Relaxed crystal structures

SnGeF8 (Cmmm), relaxed in r2SCAN+rVV10:
{"group": "Cmmm", "cell": {"a": 7.71, "b": 5.505, "c": 5.56}, "sites": [["Sn", "2a", 0, 0, 0], ["Ge", "2c", 0.5, 0, 0.5], ["F", "8n", 0, 0.2583, 0.264], ["F", "4g", 0.2437, 0, 0], ["F", "4h", 0.2787, 0, 0.5]]}

TiF4 (I4/mmm), relaxed in r2SCAN+rVV10:
{"group": "I4/mmm", "cell": {"a": 3.871, "c": 7.842}, "sites": [["Ti", "2a", 0, 0, 0], ["F", "4c", 0, 0.5, 0], ["F", "4e", 0, 0, 0.2269]]}

SnVF8 (Cmmm), relaxed in r2SCAN+rVV10:
{"group": "Cmmm", "cell": {"a": 7.79, "b": 5.564, "c": 5.609}, "sites": [["Sn", "2a", 0, 0, 0], ["V", "2c", 0.5, 0, 0.5], ["F", "8n", 0, 0.2533, 0.2604], ["F", "4g", 0.2423, 0, 0], ["F", "4h", 0.2779, 0, 0.5]]}

CrSnF8 (Cmmm), relaxed in r2SCAN+rVV10:
{"group": "Cmmm", "cell": {"a": 7.783, "b": 5.535, "c": 5.546}, "sites": [["Sn", "2a", 0, 0, 0], ["Cr", "2c", 0.5, 0, 0.5], ["F", "8n", 0, 0.2568, 0.262], ["F", "4g", 0.242, 0, 0], ["F", "4h", 0.2769, 0, 0.5]]}

MnSnF8 (Cmmm), relaxed in r2SCAN+rVV10:
{"group": "Cmmm", "cell": {"a": 7.72, "b": 5.487, "c": 5.522}, "sites": [["Sn", "2a", 0, 0, 0], ["Mn", "2c", 0.5, 0, 0.5], ["F", "8n", 0, 0.2606, 0.2642], ["F", "4g", 0.243, 0, 0], ["F", "4h", 0.2743, 0, 0.5]]}

KSnF5 (P4/mmm), relaxed in r2SCAN+rVV10:
{"group": "P4/mmm", "cell": {"a": 5.539, "c": 4.049}, "sites": [["Sn", "1a", 0, 0, 0], ["K", "1d", 0.5, 0.5, 0.5], ["F", "1b", 0, 0, 0.5], ["F", "4j", 0.2476, 0.2476, 0]]}

SnVF8 (C2/m), relaxed in r2SCAN+rVV10:
{"group": "C2/m", "cell": {"a": 8.7, "b": 3.961, "c": 7.899, "beta": 116.36}, "sites": [["Sn", "2a", 0, 0, 0], ["V", "2c", 0, 0, 0.5], ["F", "2b", 0, 0.5, 0], ["F", "2d", 0, 0.5, 0.5], ["F", "4i", 0.0047, 0, 0.2592], ["F", "4i", 0.2424, 0, 0.1206], ["F", "4i", 0.2217, 0, 0.611]]}

SnVF8 (Imm2), relaxed in r2SCAN+rVV10:
{"group": "Imm2", "cell": {"a": 3.952, "b": 8.684, "c": 8.223}, "sites": [["Sn", "2a", 0, 0, 0], ["V", "2a", 0, 0, 0.3949], ["F", "2b", 0.5, 0, 0.0284], ["F", "2b", 0.5, 0, 0.3871], ["F", "4d", 0, 0.1365, 0.2009], ["F", "4d", 0, 0.1664, 0.8518], ["F", "4d", 0, 0.1617, 0.5122]]}
